Relaxed point defects in Li2IrIn (F-43m)

Each is one defect in a periodic cell, named by the atoms that it adds and removes. Nearby atoms may have rearranged, and its site needn't be the most stable one. Unless it was free, the lattice is the bulk crystal's, which may come from another functional.

One In vacancy (In15Ir16Li32), relaxed in PBEsol:
63
Lattice="-6.2312 6.2312 -6.2312 6.2312 6.2312 -6.2312 6.2312 -6.2312 -6.2312" pbc="T T T"
Li 4.674 4.675 -17.053
Li 6.319 3.03 -15.391
Li 3.029 6.321 -15.391
Li 4.674 1.56 -14.02
In 4.674 4.675 -14.02
Li 3.029 3.03 -12.649
Ir 3.093 0.04 -12.425
Li 6.045 0.09 -12.374
Ir 0.038 3.095 -12.425
Ir 6.269 3.08 -12.439
Li 0.088 6.047 -12.374
Ir 3.079 6.271 -12.439
In 10.791 1.426 -11.038
Li 4.674 4.675 -10.987
In 1.424 10.793 -11.038
Li 4.674 -1.556 -10.904
Li 7.828 1.522 -10.942
Li 1.597 1.598 -10.866
Li 1.52 7.829 -10.942
In 4.56 1.694 -10.77
In 1.692 4.562 -10.77
In 7.656 4.789 -10.77
In 4.788 7.657 -10.77
Li 6.319 -2.927 -9.434
Li 3.029 -0.184 -9.434
Ir 0.038 0.04 -9.369
Ir 6.269 0.025 -9.384
Li -0.186 3.03 -9.434
Ir 9.325 3.08 -9.384
Li -2.929 6.321 -9.434
Ir 0.023 6.271 -9.384
Ir 3.079 9.326 -9.384
Li 6.226 3.124 -9.341
Li 3.122 6.227 -9.341
Ir 3.717 3.719 -8.745
Ir 5.631 5.632 -8.745
In 1.692 1.694 -7.902
Li 4.674 -4.589 -7.789
Li 1.558 -1.556 -7.789
In 4.674 -1.556 -7.789
Li 7.79 -1.556 -7.789
Li 4.674 1.477 -7.789
Li -1.557 1.56 -7.789
Li -4.59 4.675 -7.789
In -1.557 4.675 -7.789
Li 1.476 4.675 -7.789
In 7.656 1.694 -7.675
In 1.692 7.657 -7.675
Ir 5.631 3.719 -6.832
Ir 3.717 5.632 -6.832
Li 0.088 0.09 -6.417
Ir 3.079 0.025 -6.193
Ir 0.023 3.08 -6.193
Li 3.122 3.124 -6.237
Li 6.226 6.227 -6.237
Li 3.029 -2.927 -6.143
Li -2.929 3.03 -6.143
In 4.788 1.694 -4.807
In 1.692 4.789 -4.807
Li 4.674 -1.556 -4.673
Li 1.52 1.522 -4.635
Ir 3.079 3.08 -3.138
In 1.424 1.426 -1.671
